Relaxed structures: Pmmn Cu3Al(100) on Fm-3m PtSn2(111)

3 cells of Cu3Al(100) on 4 of PtSn2(111), with [001] along [10-1]; the film is strained by +3.4% and +1.5% in the plane and −1.2% along its normal. The learned potential PET-MAD placed the film on the substrate, for up to three pairs of terminations. DFT then relaxed up to 6 Å on each side of the interface, with the rest of the substrate held and the rest of the film rigid, and the same atoms of each slab alone.

The interface (18 Al, 54 Cu, 16 Pt and 32 Sn atoms), relaxed in r2SCAN+rVV10:
120
Lattice="4.5643 0 0 0 15.8113 0 0 0 40.32" pbc="T T F"
Sn 4.564 2.623 7.458
Sn 2.281 6.576 7.458
Sn 4.564 10.529 7.458
Sn 2.281 14.482 7.458
Pt 2.283 3.944 8.562
Pt 0 7.897 8.562
Pt 2.283 11.85 8.562
Pt 0 15.803 8.562
Sn 2.284 1.31 9.341
Sn 0.002 5.263 9.341
Sn 2.284 9.216 9.341
Sn 0.002 13.169 9.341
Sn 4.564 -0.001 11.268
Sn 2.282 3.952 11.268
Sn 4.564 7.904 11.268
Sn 2.282 11.857 11.268
Pt 2.282 1.318 12.184
Pt 0 5.27 12.184
Pt 2.282 9.223 12.184
Pt 0 13.176 12.184
Sn 0 2.635 13.116
Sn 2.282 6.588 13.116
Sn 0 10.541 13.116
Sn 2.282 14.494 13.116
Sn 2.282 1.318 14.979
Sn 0 5.27 14.979
Sn 2.282 9.223 14.979
Sn 0 13.176 14.979
Pt 0.001 2.64 15.923
Pt 2.281 6.586 15.893
Pt 4.561 10.546 15.89
Pt 2.285 14.509 15.917
Sn 4.563 7.907 16.8
Sn 2.278 11.878 16.813
Sn 0.004 0.01 16.861
Sn 2.286 3.949 16.854
Sn 0.017 2.623 18.736
Sn 2.28 6.576 18.672
Sn 4.552 10.527 18.657
Sn 2.296 14.49 18.719
Pt 4.535 7.921 19.523
Pt 2.291 11.834 19.532
Pt 2.313 3.95 19.608
Pt 0.007 15.785 19.615
Sn 0.043 5.343 20.438
Sn 2.224 9.217 20.428
Sn 0.034 13.102 20.439
Sn 2.286 1.317 20.501
Cu 3.839 1.321 22.626
Cu 1.486 2.681 22.617
Cu 1.55 5.251 22.605
Cu 3.827 6.633 22.622
Cu 1.521 7.871 22.605
Cu 1.556 10.616 22.586
Cu 3.797 11.862 22.624
Cu 1.556 13.188 22.616
Al 3.754 14.588 22.647
Cu 1.454 15.809 22.609
Al 3.727 3.902 22.652
Al 3.909 9.226 22.662
Al 2.28 6.594 24.64
Cu 4.562 0.02 24.683
Al 2.278 1.328 24.674
Cu 0.005 2.642 24.665
Cu 2.253 3.966 24.69
Cu 4.562 5.268 24.679
Cu 0.013 7.911 24.677
Cu 2.274 9.241 24.673
Cu 0.016 10.573 24.653
Al 2.278 11.88 24.676
Cu 4.553 13.207 24.677
Cu 2.241 14.51 24.661
Cu 1.512 0.012 26.72
Cu 3.818 1.333 26.729
Cu 1.513 2.648 26.721
Al 3.801 3.961 26.718
Cu 1.518 5.292 26.72
Cu 3.817 6.605 26.718
Cu 1.521 7.917 26.713
Al 3.81 9.24 26.71
Cu 1.518 10.557 26.717
Cu 3.819 11.87 26.724
Cu 1.512 13.19 26.719
Al 3.791 14.513 26.715
Cu 0.003 0.011 28.769
Al 2.272 1.333 28.767
Cu 0.003 2.655 28.77
Cu 2.279 3.967 28.774
Cu 0.003 5.281 28.769
Al 2.272 6.604 28.767
Cu 0.003 7.925 28.77
Cu 2.279 9.238 28.774
Cu 0.003 10.552 28.769
Al 2.272 11.874 28.767
Cu 0.003 13.196 28.77
Cu 2.279 14.508 28.774
Cu 1.522 0.025 30.813
Cu 3.799 1.332 30.8
Cu 1.522 2.64 30.814
Al 3.812 3.969 30.826
Cu 1.522 5.295 30.813
Cu 3.799 6.602 30.8
Cu 1.522 7.911 30.814
Al 3.812 9.239 30.826
Cu 1.522 10.566 30.813
Cu 3.799 11.873 30.8
Cu 1.522 13.181 30.814
Al 3.812 14.51 30.826
Cu 4.558 0.021 32.849
Cu 4.557 2.642 32.848
Cu 2.277 3.968 32.846
Cu 4.558 5.292 32.849
Cu 4.557 7.913 32.848
Cu 2.277 9.238 32.846
Cu 4.558 10.562 32.849
Cu 4.557 13.183 32.848
Cu 2.277 14.509 32.846
Al 2.281 1.333 32.929
Al 2.281 6.603 32.929
Al 2.281 11.873 32.929

The strained slab of Pmmn Cu3Al(100) alone (18 Al and 54 Cu atoms), relaxed in r2SCAN+rVV10:
72
Lattice="4.5643 0 0 0 15.8113 0 0 0 24" pbc="T T F"
Al 3.798 3.972 6.8
Al 3.799 9.242 6.8
Al 3.799 14.513 6.8
Cu 1.528 0.013 6.889
Cu 3.816 1.337 6.896
Cu 1.528 2.662 6.889
Cu 1.528 5.282 6.89
Cu 3.815 6.608 6.896
Cu 1.529 7.932 6.889
Cu 1.528 10.553 6.89
Cu 3.815 11.878 6.896
Cu 1.529 13.203 6.889
Cu 4.559 0.005 8.914
Al 2.269 1.338 8.908
Cu 4.56 2.671 8.915
Cu 2.278 3.973 8.938
Cu 4.559 5.276 8.914
Al 2.269 6.608 8.908
Cu 4.56 7.941 8.914
Cu 2.278 9.243 8.938
Cu 4.559 10.546 8.914
Al 2.268 11.879 8.908
Cu 4.56 13.211 8.914
Cu 2.278 14.514 8.938
Cu 1.516 0.025 10.967
Cu 3.817 1.338 10.967
Cu 1.516 2.65 10.967
Al 3.806 3.973 10.976
Cu 1.516 5.296 10.967
Cu 3.817 6.608 10.967
Cu 1.516 7.92 10.967
Al 3.806 9.243 10.976
Cu 1.516 10.566 10.967
Cu 3.817 11.879 10.967
Cu 1.515 13.191 10.967
Al 3.806 14.514 10.976
Cu 0.004 0.016 13.022
Al 2.273 1.338 13.02
Cu 0.004 2.66 13.023
Cu 2.28 3.972 13.026
Cu 0.004 5.286 13.022
Al 2.273 6.609 13.02
Cu 0.004 7.93 13.023
Cu 2.28 9.243 13.026
Cu 0.004 10.556 13.022
Al 2.273 11.879 13.02
Cu 0.004 13.201 13.023
Cu 2.28 14.513 13.026
Cu 1.523 0.03 15.066
Cu 3.8 1.337 15.052
Cu 1.523 2.645 15.067
Al 3.813 3.974 15.079
Cu 1.523 5.3 15.066
Cu 3.8 6.607 15.052
Cu 1.523 7.916 15.067
Al 3.813 9.244 15.079
Cu 1.523 10.571 15.066
Cu 3.8 11.877 15.052
Cu 1.523 13.186 15.067
Al 3.813 14.514 15.079
Cu 4.559 0.026 17.102
Cu 4.558 2.647 17.101
Cu 2.278 3.973 17.099
Cu 4.559 5.297 17.102
Cu 4.558 7.918 17.101
Cu 2.278 9.243 17.099
Cu 4.559 10.567 17.102
Cu 4.558 13.188 17.101
Cu 2.278 14.514 17.099
Al 2.282 1.337 17.182
Al 2.282 6.608 17.182
Al 2.282 11.878 17.182
